Relaxed point defects in Sb3Li7Na2 (P-3m1)

Each is one defect in a periodic cell, named by the atoms that it adds and removes. Nearby atoms may have rearranged, and its site needn't be the most stable one. Unless it was free, the lattice is the bulk crystal's, which may come from another functional.

Li in place of one Sb atom (Li29Na8Sb11, charge -1, atomic moments summing to 0.3 μB), relaxed in r2SCAN:
48
Lattice="9.505 0 0 4.7525 8.2316 0 0 0 11.6671" pbc="T T T"
Li 9.49 5.465 0.942
Li 7.136 1.428 1.006
Li 4.778 5.45 0.956
Li 2.423 1.414 1.077
Na 9.525 2.718 1.931
Na 7.1 6.865 1.923
Na 11.913 6.873 1.885
Na 4.775 2.751 1.998
Li 9.515 0.021 3.036
Li 2.388 4.115 2.981
Li 7.149 4.101 2.968
Li 9.518 8.222 2.985
Sb 9.508 5.457 3.869
Sb 2.398 1.377 3.985
Sb 7.112 1.383 3.972
Sb 4.766 5.458 3.963
Li 9.497 2.743 4.894
Li 7.143 6.85 4.888
Li 11.864 6.854 4.872
Li 4.742 2.733 4.978
Li 4.75 0.002 5.816
Li 7.116 4.113 5.822
Li 11.867 4.123 5.823
Li 4.759 8.229 5.833
Li 9.491 5.504 6.674
Li 2.386 1.388 6.777
Li 7.106 1.382 6.761
Li 4.74 5.489 6.755
Sb 9.475 2.782 7.687
Sb 7.124 6.857 7.676
Sb 11.834 6.858 7.663
Sb 4.735 2.778 7.783
Li 14.224 8.216 8.621
Li 4.72 0.016 8.654
Li 7.096 4.136 8.677
Li 11.852 4.121 8.665
Na 7.136 1.374 9.729
Na 4.719 5.514 9.707
Na 9.465 5.492 9.654
Na 2.324 1.364 9.754
Li 7.1 6.81 10.642
Li 11.826 6.823 10.571
Li 4.748 2.771 10.709
Li 9.461 2.789 10.685
Sb 4.748 0.003 11.653
Li 9.496 0.003 11.658
Sb 7.121 4.117 11.654
Sb 11.874 4.117 11.653
